Relaxed structures: P63/mmc CaIn2P2(0001) on Fd-3m Si(111)

1 cell of CaIn2P2(0001) on 1 of Si(111), with [1-210] along [10-1]; the film is strained by −4.8% and −4.8% in the plane and +3.3% along its normal. The learned potential PET-MAD placed the film on the substrate, for up to three pairs of terminations. DFT then relaxed up to 6 Å on each side of the interface, with the rest of the substrate held and the rest of the film rigid, and the same atoms of each slab alone.

The interface (3 Ca, 1 H, 6 In, 6 P and 16 Si atoms), relaxed in r2SCAN+rVV10:
32
Lattice="3.8403 0 0 -1.9202 3.3258 0 0 0 64" pbc="T T F"
H 0.012 0.006 6.507
Si 0.009 0.004 8.001
Si 1.928 1.111 8.757
Si 1.929 1.112 11.106
Si 0.01 2.22 11.886
Si 0 2.217 14.232
Si 0 0 15.016
Si 0 0 17.368
Si 1.92 1.109 18.152
Si 1.92 1.109 20.504
Si 0 2.217 21.288
Si 0 2.217 23.639
Si 0 0 24.423
Si 1.917 3.324 26.776
Si 1.916 1.107 27.561
Si 1.913 1.105 29.916
Si -0.008 2.214 30.697
In -0.013 2.213 33.275
P 1.907 3.321 34.527
Ca 1.906 1.104 36.358
P -0.014 2.213 38.185
In 1.906 3.321 39.446
In 1.893 3.324 42.221
P -0.028 2.216 43.482
Ca 1.892 1.107 45.333
P 1.892 3.325 47.182
In -0.027 2.216 48.442
In -0.015 2.213 51.217
P 1.906 3.322 52.478
Ca 1.904 1.106 54.374
P -0.016 2.214 56.145
In 1.906 3.321 57.477

The strained slab of P63/mmc CaIn2P2(0001) alone (3 Ca, 6 In and 6 P atoms), relaxed in r2SCAN+rVV10:
15
Lattice="3.8403 0 0 -1.9202 3.3258 0 0 0 38.4" pbc="T T F"
In -0.017 2.211 7.119
P 1.905 3.319 8.391
Ca 1.904 1.102 10.22
P -0.015 2.21 12.057
In 1.905 3.319 13.317
In 1.892 3.321 16.093
P -0.029 2.213 17.354
Ca 1.891 1.105 19.204
P 1.891 3.322 21.054
In -0.028 2.214 22.314
In -0.015 2.211 25.089
P 1.905 3.319 26.35
Ca 1.903 1.103 28.245
P -0.016 2.212 30.016
In 1.905 3.319 31.348
